Relaxed surfaces of Ba2Ta15O32 (R-3)

Miller indices refer to the conventional cell with roughly a = 7.8 Å, c = 35.4 Å. A slab's termination, or an adsorbate's site, needn't be the most stable one. Unless it was free, the lattice is the bulk crystal's, which may come from another functional.

A (3-2-12) slab (10 Ba, 160 O and 75 Ta atoms), relaxed in r2SCAN with the first 102 atoms held:
245
Lattice="14.8991 0 0 -2.6483 16.6075 0 0 0 29.5261" pbc="T T F"
O 9.195 2.33 12.174
Ta 1.59 6.216 12.204
O 1.407 11.966 12.238
O 12.603 6.962 12.301
Ta 0 0 12.362
O -0.352 9.645 12.424
O 10.844 4.641 12.487
Ta 10.661 10.391 12.52
O 3.056 14.277 12.551
O -0.066 1.938 12.797
Ta 7.073 5.604 12.839
Ta 12.524 12.973 12.754
Ta 7.313 1.896 12.859
O 1.337 4.398 12.939
O 4.947 9.296 12.955
O 3.226 6.481 13.129
O 6.615 11.595 13.109
Ta 1.291 13.702 13.064
Ba 8.764 13.685 13.069
Ta 3.007 16.315 13.108
Ta 10.71 6.573 13.157
O 10.474 16.327 13.208
O 11.699 2.245 13.476
O 13.599 4.463 13.528
O 0.408 7.132 13.463
O 7.585 16.49 13.453
O 10.548 8.65 13.579
O 2.093 9.456 13.623
O 4.093 11.635 13.564
O -0.658 13.298 13.629
O 5.383 1.683 13.724
O 12.241 11.119 13.688
O 5.786 14.104 13.673
O 7.284 3.902 13.776
O 8.749 6.264 13.799
O 1.028 15.622 13.79
O 5.86 6.427 14.044
Ta 13.328 6.438 14.145
O 9.719 11.159 14.143
Ta 5.624 16.181 14.095
O -1.79 16.273 14.124
Ta 0.145 9.052 14.188
Ba 7.571 9.069 14.184
O 2.747 1.749 14.313
O 11.387 13.458 14.298
Ta 11.91 0.542 14.413
Ta 11.669 4.25 14.393
O 4.15 4.208 14.455
Ta 3.81 9.781 14.499
O 13.279 8.477 14.701
Ta 5.674 12.363 14.732
O 8.138 1.505 14.765
O 1.788 13.109 14.828
Ta 4.084 6.146 14.89
O 0.029 10.788 15.014
O 3.731 15.792 14.952
Ta -0.155 16.538 15.048
O 9.787 3.816 15.078
Ta 4.357 2.512 15.281
O 4.017 8.085 15.324
Ta 11.397 8.043 15.387
Ta 11.156 11.751 15.367
O 5.42 10.544 15.466
O 9.031 15.442 15.482
O 13.347 1.133 15.636
Ba 0.597 3.223 15.596
Ta 8.023 3.241 15.592
Ta 9.739 5.854 15.635
O 2.307 5.866 15.735
O 7.309 12.628 15.656
Ta -0.105 12.72 15.685
O -0.582 6.029 15.981
O 0.883 8.391 16.004
O 4.491 13.279 15.99
O 10.825 1.174 16.091
O 2.784 10.61 16.056
O -0.267 14.797 16.107
O 4.074 0.658 16.216
O 6.074 2.837 16.157
O 12.518 3.643 16.2
O 6.177 15.603 16.15
O 7.76 5.16 16.317
O 9.467 7.83 16.251
O 11.368 10.048 16.303
O 12.833 12.41 16.326
Ta 12.356 5.72 16.622
O 9.944 12.574 16.571
O 1.552 0.698 16.671
O 4.942 5.812 16.651
Ta 2.512 12.585 16.672
Ta 4.228 15.199 16.715
Ba 11.654 15.216 16.711
O 3.22 2.997 16.825
O 6.831 7.895 16.841
Ta 1.094 6.689 16.94
Ta 0.854 10.397 16.92
O 8.233 10.355 16.983
Ta 7.894 15.927 17.026
O 2.463 14.623 17.229
Ta 12.405 1.902 17.259
O 12.222 7.651 17.293
O 8.519 2.647 17.355
O 9.726 13.52 7.837
O 1.911 9.49 8.04
O 2.023 3.973 8.089
O 6.605 13.746 8.234
O 11.182 16.28 8.234
Ba 0.852 1.566 8.31
O 8.404 15.962 8.423
O 4.1 12.152 8.526
O -0.687 4.312 8.603
O 0.998 6.733 8.624
O 1.265 12.364 8.624
O 12.569 2.079 8.662
O 8.029 5.498 8.794
Ta 8.481 14.116 8.934
Ta 2.52 11.005 9.038
O 5.195 4.6 9.131
O -0.699 15.251 9.1
Ta 1.099 4.967 9.237
Ba 11.969 13.972 9.173
Ta 12.5 3.911 9.279
Ta 0.785 8.602 9.335
O 8.324 8.564 9.281
Ta 5.108 13.521 9.259
Ta 12.504 0.217 9.363
O 3.179 1.102 9.391
O 12.13 5.872 9.477
O -1.255 8.247 9.623
O 8.262 11.949 9.606
O 8.469 0.759 9.79
O 10.653 3.582 9.896
Ta 6.787 4.42 9.899
O 4.163 15.057 9.851
Ta 7.983 10.22 10.145
Ta 8.348 6.743 10.185
O 9.645 14.794 10.295
Ta 0.313 16.149 10.344
Ta 0.455 12.304 10.353
O 0.888 3.177 10.477
Ta 6.724 0.474 10.578
O 2.539 5.441 10.631
Ba 4.641 7.095 10.615
Ta 12.106 7.429 10.562
O 6.202 10.075 10.595
O 13.997 0.378 10.726
Ta -1.105 10.084 10.65
O 3.506 10.524 10.826
O 11.247 1.04 10.914
O 6.769 14.87 10.935
O 6.546 2.492 10.997
O 12.947 3.454 11.045
O 10.179 7.089 10.983
O 5.255 12.7 10.974
O -0.007 5.553 11.143
O 1.725 7.984 11.075
O 11.67 9.433 11.058
O 4.755 0.012 11.243
Ba 3.687 3.014 11.216
O 0.603 14.228 11.245
O 8.303 5.053 11.321
O -1.452 12.068 11.273
Ta 9.273 0.24 11.496
Ta 1.537 10.056 11.502
O 1.787 0.249 11.603
Ta 10.889 2.844 11.622
O 5.732 4.96 11.647
O 7.237 7.355 11.717
O 8.877 10.07 11.763
O 10.834 12.171 11.811
O 12.331 14.649 11.906
Ta 4.95 14.713 11.89
Ta -0.147 3.644 11.996
Ta 5.091 10.978 11.972
O 10.463 5.38 17.535
Ta 8.112 12.285 17.458
O 6.745 0.356 17.591
Ta 6.653 6.092 17.649
O -0.991 9.941 17.625
Ta 3.07 1.291 17.831
Ta 8.332 8.644 17.799
O 8.007 14.216 17.774
O 12.167 0.095 17.939
Ta 0.642 14.172 17.944
O 0.955 4.85 18.047
Ba 4.697 9.201 18.14
Ta 12.189 9.368 18.122
O 14.097 2.078 18.196
O 2.556 7.192 18.239
O 6.287 11.931 18.17
Ta -1.024 12 18.219
Ta 6.632 2.29 18.273
O -0.048 7.165 18.505
O 11.315 2.86 18.584
O 8.253 6.728 18.573
O 4.878 14.642 18.649
O 9.503 0.203 18.656
O 6.537 4.337 18.736
Ta 4.62 12.725 18.71
O 10.107 9 18.758
O 1.568 9.745 18.828
O 11.863 11.324 18.79
O -1.279 14.044 18.789
O 4.662 1.969 18.939
Ba 3.722 4.791 18.914
O 0.498 16.194 18.855
Ta 9.316 2.161 19.022
O 12.871 5.165 19.029
O 11.11 13.989 19.117
O 1.891 2.05 19.207
O 5.643 6.82 19.171
O 9.052 12.117 19.209
Ta 10.923 5.035 19.315
O 7.219 9.028 19.277
Ta 1.57 11.859 19.283
Ta 7.527 0.04 19.449
Ta -0.147 5.371 19.497
Ta 1.675 8.012 19.747
Ta 0.138 1.859 19.782
O 12.381 8.803 19.902
O -0.256 11.548 19.941
O 1.423 13.797 19.903
O 3.559 11.886 19.962
Ta 10.746 12.234 19.988
O 9.542 3.903 20.165
O 10.816 6.62 20.248
O 3.033 16.019 20.214
O 12.127 16.569 20.194
Ta -2.318 14.668 20.326
O -0.105 3.629 20.446
Ta 7.479 3.692 20.502
Ta 7.043 7.417 20.626
Ta 10.482 8.68 20.585
Ta 1.101 15.646 20.58
Ta 5.645 1.447 20.714
O 0.874 6.414 20.715
O 3.125 8.324 20.653
O 7.341 5.568 21.035
O 10.557 10.544 21.055
O 8.849 8.136 21.238
O -0.659 15.035 21.219
O 11.756 13.305 21.373
O 3.871 0.642 21.53
O 6.386 2.836 21.821
O 5.991 7.999 21.859

A (01-15) slab (6 Ba, 96 O and 45 Ta atoms), relaxed in r2SCAN with the first 59 atoms held:
147
Lattice="7.8001 0 0 3.9001 16.3589 0 0 0 30.3061" pbc="T T F"
Ta 3.427 3.44 12.194
O 8.164 14.912 12.231
O 6.081 11.282 12.502
Ta 7.144 13.078 12.483
O 2.267 7.929 12.604
O 3.9 1.491 12.801
Ba 7.8 4.815 12.85
O 5.475 14.125 13.045
O 5.041 3.731 13.299
O 3.446 10.852 13.272
O 1.156 0.54 13.36
O 7.348 7.641 13.355
Ta 3.9 15.183 13.375
O 10.489 13.691 13.503
Ta 9.384 11.972 13.649
O 4.656 6.883 13.707
Ta 5.68 1.883 13.836
O 8.486 10.051 13.8
O 6.19 -0.001 13.931
O 2.307 3.193 13.866
Ta 9.106 8.154 14.225
Ta 8.728 14.642 14.183
Ta 2.594 1.319 14.431
Ta 6.872 11.19 14.473
O 5.51 9.474 14.725
O 1.593 6.28 14.789
Ta 6.021 7.59 14.82
O 7.044 2.59 14.949
O 7.114 15.781 14.856
Ta 6.216 13.86 15.007
O 5.111 12.141 15.153
O 4.352 1.832 15.301
O 2.744 8.932 15.295
Ta 3.9 10.648 15.281
O 6.659 5.742 15.357
O 4.354 14.98 15.383
O 10.125 11.707 15.61
Ba 3.9 4.658 15.805
O 7.8 7.982 15.855
O 1.633 1.544 16.051
Ta 8.456 12.754 16.173
O 9.519 14.549 16.154
O 7.436 10.92 16.424
Ta 8.273 6.033 16.461
O 4.933 7.451 16.541
O 8.677 4.181 16.555
Ta 7.8 2.412 16.778
O 6.923 0.643 17.001
O 6.767 13.732 17.015
O 4.264 10.263 17.132
Ta 11.227 15.15 17.095
O 2.181 6.633 17.403
Ta 3.244 8.429 17.384
O 6.167 3.28 17.505
O 3.9 13.201 17.702
Ba 3.9 0.166 17.751
O 9.375 9.476 17.946
O 7.346 6.203 18.173
O 5.041 15.441 18.2
O 1.948 7.826 7.723
O 7.724 5.883 7.949
O 5.352 2.41 8.061
O 2.437 2.143 8.331
Ba 3.922 9.237 8.33
O 4.902 5.172 8.408
O 7.108 15.577 8.437
O 3.393 12.217 8.549
Ta 3.994 3.51 8.608
O 2.275 4.676 8.585
Ta 1.46 0.357 8.843
Ta 1.566 6.468 8.835
O 4.548 14.739 8.833
O 5.968 7.875 8.947
O 8.413 11.194 8.966
Ta 6.364 6.135 9.279
Ta 1.01 3.061 9.453
Ta 4.895 12.895 9.62
O 9.31 14.057 9.647
Ta 10.769 15.706 9.711
Ta 9.662 12.088 9.82
Ta 6.338 2.071 9.881
O 7.129 4.022 9.885
O 5.434 11.04 9.903
O 5.155 0.373 10.045
O 3.042 7.116 10.084
Ta 7.733 15.27 10.143
O 8.104 6.703 10.304
O 4.342 3.163 10.44
O 6.576 13.584 10.372
O 2.778 10.413 10.523
O 2.301 0.055 10.673
Ba 7.68 9.253 10.921
O 5.478 6.12 11.116
O 3.862 12.728 11.118
Ta 0.615 1.051 11.305
O 1.68 2.849 11.323
O 11.341 15.532 11.523
O 4.791 8.807 11.596
Ta 4.377 10.622 11.615
O 8.811 12.089 11.654
Ta 3.908 6.98 11.795
O 6.668 1.991 12.005
O 2.952 5.249 12.083
O 3.398 3.052 18.27
Ta 7.865 10.566 18.277
O 8.946 12.28 18.253
O 6.616 9.094 18.459
O 0.775 2.196 18.593
O 4.642 5.459 18.616
Ta 5.524 7.378 18.571
O 6.171 11.708 18.72
Ta 5.59 13.539 18.667
O 10.113 14.881 18.74
Ta 5.056 3.607 19.016
Ta 4.817 10.023 19.092
O 5.491 1.5 19.456
Ta 3.022 6.548 19.464
Ta 10.352 13.042 19.479
O 1.723 4.838 19.637
O 3.194 11.136 19.673
O 6.975 14.351 19.79
Ta 1.972 2.896 19.909
Ta 2.353 9.243 20.034
O 9.027 7.484 20.126
O 2.869 1.029 20.198
O 6.556 4.243 20.183
Ta 7.839 6.008 20.187
O 4.347 13.55 20.177
O 8.339 10.465 20.324
O 6.315 7.093 20.543
O 3.979 3.237 20.767
Ba 4.293 16.125 20.872
O 9.386 13.368 20.978
Ta 4.618 1.361 21.06
Ta 4.522 8.078 21.136
O 5.578 10.066 21.101
O 3.681 6.339 21.275
Ta 7.121 10.998 21.647
Ta 7.522 14.263 21.607
Ta 7.581 3.42 21.706
O 8.647 15.913 21.7
O 1.411 2.469 21.807
O 2.982 9.07 21.834
O 6.247 2.022 21.985
O 8.034 5.256 21.956
O 6.087 15.059 22.314
O 7.362 12.584 22.627

A (01-12) slab (4 Ba, 64 O and 30 Ta atoms), relaxed in r2SCAN:
98
Lattice="7.8001 0 0 0 12.6941 0 0 0 28.1203" pbc="T T F"
O 6.883 3.876 7.576
O 1.439 12.388 8.067
O 6.877 10.603 8.273
O 4.023 2.317 8.369
O 1.026 5.229 8.438
Ta 6.455 5.578 8.357
O 3.104 7.506 8.397
O 4.64 5.316 8.762
O 4.683 12.443 8.821
Ta 2.956 0.724 9.032
Ba 4.463 9.766 9.057
O 1.511 2.251 9.189
Ta 7.695 3.297 9.218
Ta 2.57 5.976 9.171
Ta 0.483 11.18 9.207
O 7.009 7.126 9.326
O 6.462 1.953 9.697
Ta 4.65 3.239 9.874
O 0.91 9.38 9.909
O 2.381 11.686 10.15
O 3.081 4.425 10.437
Ta 5.432 0.404 10.522
O 1.729 6.797 10.675
O 7.352 12.018 10.681
Ta 0.136 7.937 10.861
O 0.392 3.819 11.087
Ta 2.265 2.654 11.15
O 6.238 9.018 11.228
O 4.707 11.442 11.559
Ta 2.99 12.692 11.724
O 5.561 3.823 11.873
O 6.947 6.413 11.906
O 1.227 1.126 12.018
O 3.502 9.036 12.045
O 6.241 1.004 12.467
Ta 4.559 2.169 12.585
Ta 7.256 4.723 12.579
Ta 5.252 9.81 12.634
O 0.825 8.468 12.674
O 1.604 11.276 12.696
Ta 7.737 12.538 12.668
Ba 3.795 6.113 12.91
O 2.862 3.327 13.044
Ta 2.191 9.587 13.415
O 6.663 10.953 13.381
O 1.124 5.339 13.484
O 3.648 0.542 13.585
O 7.756 3.114 13.901
O 5.557 8.328 13.907
O 6.143 5.077 14.214
O 3.945 10.292 14.219
O 0.252 0.17 14.535
O 2.776 8.067 14.636
O 5.037 2.453 14.739
Ta 1.709 3.819 14.705
O 1.038 10.079 15.076
Ba 0.105 7.293 15.211
O 2.296 2.13 15.424
O 3.075 4.938 15.447
Ta 3.963 0.868 15.453
Ta 6.448 3.596 15.486
Ta 4.444 8.683 15.541
Ta 7.141 11.236 15.535
O 5.459 12.402 15.654
O 0.398 4.369 16.075
O 2.673 12.28 16.102
O 4.753 6.993 16.214
O 6.139 9.583 16.248
Ta 0.91 0.714 16.396
O 6.993 1.964 16.561
O 5.462 4.388 16.892
O 3.508 9.587 17.033
Ta 1.635 10.752 16.97
Ta 3.764 5.469 17.259
O 4.348 1.388 17.439
O 2.171 6.609 17.446
Ta 6.268 0.308 17.598
O 0.819 8.981 17.683
O 1.519 1.72 17.971
O 2.99 4.026 18.212
Ta 7.05 10.166 18.246
O 5.238 11.453 18.423
O 4.691 6.28 18.794
Ta 3.417 2.226 18.913
Ta 1.33 7.43 18.949
Ta 4.005 10.109 18.903
O 2.389 11.155 18.932
Ba 7.238 3.64 19.064
Ta 0.944 12.682 19.089
O 7.017 0.963 19.299
O 7.06 8.09 19.358
O 0.796 5.9 19.723
O 2.874 8.177 19.682
O 4.823 2.803 19.848
Ta 5.245 7.828 19.763
O 7.678 11.089 19.751
O 2.461 1.018 20.054
O 4.817 9.529 20.544

A (0001) slab with H added as an adsorbate (4 Ba, 1 H, 64 O and 30 Ta atoms), relaxed in r2SCAN with the first 55 atoms held:
99
Lattice="7.8001 0 0 0 13.5102 0 0 0 27.6684" pbc="T T F"
Ta 0.003 0.038 7.279
O 0.799 11.913 7.636
O 5.988 0.152 7.66
O 1.016 1.498 7.683
O 5.161 8.198 7.742
O 4.57 4.968 7.772
O 2.018 7.107 7.773
Ba 0.015 8.856 7.8
Ba 3.846 2.424 7.873
O 1.663 4.119 8.146
O 7.327 6.1 8.149
O 6.624 3.233 8.179
O 2.778 10.032 8.153
O 5.549 10.893 8.183
O 3.381 12.905 8.155
Ta 5.925 5.011 8.905
Ta 1.376 5.907 8.897
Ta 4.464 9.329 8.886
Ta 2.208 11.649 9.076
Ta 5.103 12.517 9.077
Ta 0.441 2.939 9.16
O 0.018 4.474 10.12
O 0.976 10.396 10.132
O 3.87 11.35 10.097
O 4.605 0.716 10.154
O 2.217 2.409 10.161
O 4.906 3.626 10.193
O 0.68 7.449 10.182
O 6.101 9.193 10.175
O 5.497 6.342 10.348
O 3.473 8.346 10.332
O 6.608 12.354 10.345
O 1.588 13.061 10.349
O 7.382 1.582 10.357
O 2.746 5.584 10.351
Ta 2.978 0.932 11.429
Ta 5.503 2.116 11.431
Ta 3.23 3.716 11.438
Ta 6.878 7.685 11.434
Ta 1.606 8.864 11.427
Ta 7.105 10.458 11.428
Ta 3.902 6.756 11.501
Ta 0.002 0.001 11.552
O 6.238 0.497 12.583
O 1.214 1.107 12.575
O 6.586 3.396 12.594
O 1.563 4.006 12.585
O 4.244 5.151 12.579
O 7.452 6.114 12.598
O 2.337 7.267 12.569
O 5.119 7.851 12.586
O 2.681 10.163 12.583
O 5.463 10.746 12.599
O 0.348 11.9 12.571
O 3.556 12.862 12.589
Ta -0.001 4.501 13.605
Ta 4.569 0.788 13.728
Ta 2.302 2.385 13.735
Ta 4.819 3.565 13.736
Ta 0.694 7.561 13.736
Ta 6.197 9.152 13.737
Ta 0.92 10.327 13.732
Ta 3.896 11.257 13.66
O 0.416 2.93 14.822
O 6.217 4.95 14.828
O 1.184 5.656 14.833
O 4.326 9.67 14.843
O 2.307 11.67 14.826
O 5.052 12.428 14.823
O 7.789 0.021 15.03
O 2.893 0.872 14.982
O 5.586 2.095 15.012
O 3.191 3.786 15.022
O 3.928 6.663 15.045
O 6.827 7.616 15.043
O 1.701 8.823 15.004
O 7.118 10.568 14.995
Ta 7.37 1.55 15.979
Ta 2.699 5.509 16.066
Ta 5.58 6.367 16.061
Ta 3.336 8.697 16.284
Ta 6.415 12.105 16.27
Ta 1.878 12.994 16.261
O 6.147 0.393 17.019
O 1.17 1.266 16.989
O 4.409 5.122 17.012
O 2.261 7.119 16.986
O 5.022 7.972 17.013
O 0.467 11.918 17.019
Ba 3.952 2.06 17.256
Ba 7.789 9.175 17.34
O 2.643 9.824 17.434
O 5.774 10.911 17.401
O 3.23 13.041 17.401
O 6.811 3.051 17.466
O 1.741 4.353 17.467
O 7.032 6.04 17.485
Ta 7.792 4.46 18.023
H 7.776 4.431 19.797
